Relaxed structures from a DFT study of interstitial Mo in GaAs (F-43m)

They can include metastable forms, forms that only their symmetry keeps from distorting, and reference structures, such as a clean host or a free molecule. Many lattices were held, and may come from another functional. Learned potentials proposed many of the starting structures, and made any amorphous part.

A supercell with the defect (108 As, 108 Ga and 1 Mo atoms), relaxed in r2SCAN:
217
Lattice="0 0 -17.0037 17.0042 0 0 0 -17.0043 0" pbc="T T T"
Ga 0.006 -11.325 -16.998
Ga 2.823 -8.509 -16.997
Ga 11.347 -5.663 -16.996
Ga 14.165 -2.845 -16.995
Ga 14.106 -8.566 -16.941
Ga 0.063 -5.604 -16.942
As 1.417 -15.589 -15.587
As 7.085 -15.587 -15.586
As 12.753 -15.585 -15.586
As 4.253 -12.755 -15.587
As 9.915 -12.757 -15.586
As 15.592 -12.755 -15.589
As 1.424 -9.927 -15.58
As 7.086 -9.919 -15.587
As 4.252 -7.09 -15.589
As 9.917 -7.08 -15.588
As 15.586 -7.082 -15.568
As 7.083 -4.251 -15.587
As 1.454 -4.214 -15.55
As 12.745 -4.243 -15.579
As 4.255 -1.413 -15.586
As 9.917 -1.415 -15.587
As 15.582 -1.415 -15.588
As 12.717 -9.956 -15.549
Ga 14.17 -17.002 -14.169
Ga 0.001 -14.173 -14.169
Ga 5.669 -14.171 -14.169
Ga 11.336 -14.171 -14.169
Ga 14.184 -11.351 -14.155
Ga 2.841 -11.343 -14.163
Ga 8.501 -11.336 -14.169
Ga 0.006 -8.509 -14.181
Ga 5.67 -8.503 -14.169
Ga 11.322 -8.488 -14.155
Ga 2.848 -5.682 -14.156
Ga 8.5 -5.668 -14.169
Ga 14.163 -5.661 -14.18
Ga 5.669 -2.834 -14.169
Ga 11.329 -2.827 -14.163
Ga 16.99 -2.82 -14.156
Ga 2.834 0.001 -14.17
Ga 8.501 0.001 -14.169
As 4.251 -15.587 -12.753
As 9.918 -15.587 -12.753
As 15.587 -15.587 -12.752
As 1.417 -12.755 -12.751
As 7.085 -12.753 -12.753
As 4.252 -9.919 -12.751
As 15.592 -9.917 -12.751
As 1.414 -7.09 -12.752
As 7.084 -7.085 -12.752
As 12.755 -7.079 -12.751
As 9.917 -4.251 -12.751
As 15.582 -4.253 -12.752
As 7.085 -1.417 -12.753
As 12.753 -1.415 -12.751
As 12.752 -12.757 -12.749
As 9.915 -9.92 -12.749
As 4.255 -4.25 -12.749
As 1.417 -1.413 -12.749
Ga 0 -17.002 -11.333
Ga 2.835 -14.171 -11.335
Ga 8.502 -14.171 -11.336
Ga 14.171 -14.173 -11.333
Ga 0.001 -11.337 -11.334
Ga 5.669 -11.337 -11.335
Ga 11.336 -11.337 -11.335
Ga 2.834 -8.503 -11.334
Ga 8.5 -8.502 -11.334
Ga 14.17 -8.502 -11.337
Ga -0.001 -5.668 -11.337
Ga 5.671 -5.668 -11.333
Ga 11.335 -5.667 -11.333
Ga 2.834 -2.834 -11.335
Ga 8.502 -2.834 -11.335
Ga 14.17 -2.833 -11.333
Ga 5.668 0 -11.336
Ga 11.335 0 -11.335
As 1.418 -15.587 -9.919
As 7.085 -15.588 -9.919
As 12.752 -15.588 -9.919
As 4.251 -12.753 -9.919
As 9.918 -12.754 -9.919
As 15.587 -12.754 -9.919
As 1.417 -9.919 -9.918
As 7.085 -9.92 -9.919
As 12.753 -9.919 -9.921
As 4.252 -7.085 -9.919
As 9.918 -7.085 -9.919
As 15.587 -7.085 -9.919
As 1.417 -4.251 -9.921
As 12.753 -4.251 -9.917
As 7.085 -4.25 -9.919
As 4.251 -1.417 -9.919
As 9.919 -1.417 -9.918
As 15.587 -1.416 -9.919
Ga 14.171 -17.002 -8.504
Ga 0 -14.173 -8.504
Ga 5.668 -14.171 -8.502
Ga 11.335 -14.172 -8.503
Ga 2.835 -11.337 -8.503
Ga 8.501 -11.337 -8.503
Ga 14.17 -11.338 -8.505
Ga 0 -8.502 -8.501
Ga 5.671 -8.502 -8.504
Ga 11.336 -8.503 -8.504
Ga 2.835 -5.668 -8.504
Ga 8.5 -5.668 -8.504
Ga 14.171 -5.669 -8.5
Ga 0.001 -2.834 -8.504
Ga 5.669 -2.834 -8.502
Ga 11.337 -2.834 -8.502
Ga 2.835 0.001 -8.502
Ga 8.502 -0.001 -8.501
As 4.252 -15.587 -7.085
As 9.919 -15.588 -7.085
As 15.587 -15.587 -7.086
As 1.418 -12.757 -7.089
As 7.085 -12.754 -7.086
As 12.753 -12.756 -7.087
As 4.255 -9.92 -7.089
As 9.917 -9.918 -7.087
As 15.583 -9.918 -7.088
As 1.416 -7.08 -7.087
As 7.085 -7.085 -7.086
As 12.755 -7.091 -7.086
As 4.253 -4.251 -7.087
As 9.916 -4.251 -7.088
As 15.593 -4.254 -7.086
As 1.416 -1.415 -7.087
As 7.085 -1.417 -7.085
As 12.753 -1.414 -7.088
Ga 0.001 -17.002 -5.668
Ga 2.835 -14.171 -5.668
Ga 8.502 -14.171 -5.668
Ga 14.169 -14.173 -5.669
Ga 16.991 -11.351 -5.682
Ga 5.669 -11.337 -5.668
Ga 11.328 -11.344 -5.676
Ga 2.849 -8.488 -5.682
Ga 8.5 -8.503 -5.668
Ga 14.164 -8.512 -5.658
Ga 0.009 -5.663 -5.657
Ga 5.671 -5.667 -5.669
Ga 11.323 -5.683 -5.681
Ga 2.841 -2.827 -5.675
Ga 8.502 -2.834 -5.667
Ga 14.186 -2.821 -5.681
Ga 5.669 0 -5.668
Ga 11.337 0 -5.667
As 1.417 -15.585 -4.251
As 7.085 -15.588 -4.252
As 12.753 -15.589 -4.251
As 4.255 -12.757 -4.252
As 9.917 -12.755 -4.251
As 15.582 -12.755 -4.25
As 1.455 -9.957 -4.288
As 7.083 -9.919 -4.251
As 12.744 -9.928 -4.26
As 15.586 -7.085 -4.273
As 7.087 -4.251 -4.251
As 1.425 -4.243 -4.259
As 12.718 -4.215 -4.286
As 4.253 -1.415 -4.251
As 9.916 -1.414 -4.251
As 4.253 -7.08 -4.25
As 9.918 -7.091 -4.249
As 15.593 -1.416 -4.248
Ga 0.062 -8.566 -2.899
Ga 14.108 -5.607 -2.896
Ga 2.835 -17.002 -2.834
Ga 8.5 -17.002 -2.833
Ga 0 -14.169 -2.834
Ga 5.671 -14.173 -2.833
Ga 11.335 -14.173 -2.834
Ga 2.849 -11.351 -2.82
Ga 8.5 -11.337 -2.834
Ga 14.162 -11.327 -2.843
Ga 5.667 -8.502 -2.834
Ga 11.347 -8.512 -2.84
Ga 2.824 -5.661 -2.842
Ga 8.504 -5.669 -2.833
Ga 0.009 -2.845 -2.84
Ga 5.671 -2.833 -2.834
Ga 11.323 -2.821 -2.818
Ga 14.171 -0.002 -2.833
As 4.252 -15.587 -1.417
As 9.918 -15.587 -1.417
As 15.587 -15.587 -1.417
As 1.415 -12.754 -1.412
As 7.085 -12.754 -1.417
As 12.754 -12.755 -1.423
As 4.252 -9.917 -1.412
As 9.917 -9.918 -1.422
As 15.584 -9.94 -1.42
As 1.436 -7.083 -1.419
As 7.085 -7.085 -1.417
As 12.732 -7.086 -1.418
Mo 15.584 -7.085 -1.421
As 4.252 -4.253 -1.423
As 9.918 -4.253 -1.411
As 15.587 -4.231 -1.417
As 1.416 -1.415 -1.422
As 7.085 -1.416 -1.417
As 12.756 -1.416 -1.411
Ga 5.67 -17.002 0
Ga 11.336 -17.002 0.001
Ga 2.834 -14.172 0.001
Ga 8.5 -14.172 0
Ga 14.17 -14.169 0
Ga 11.323 -11.35 -0.013
Ga 5.67 -11.337 0.001
Ga 8.503 -8.502 0
Ga 5.667 -5.668 0
Ga 2.848 -2.82 -0.014
Ga 8.5 -2.834 0.001
Ga 0 -0.001 0
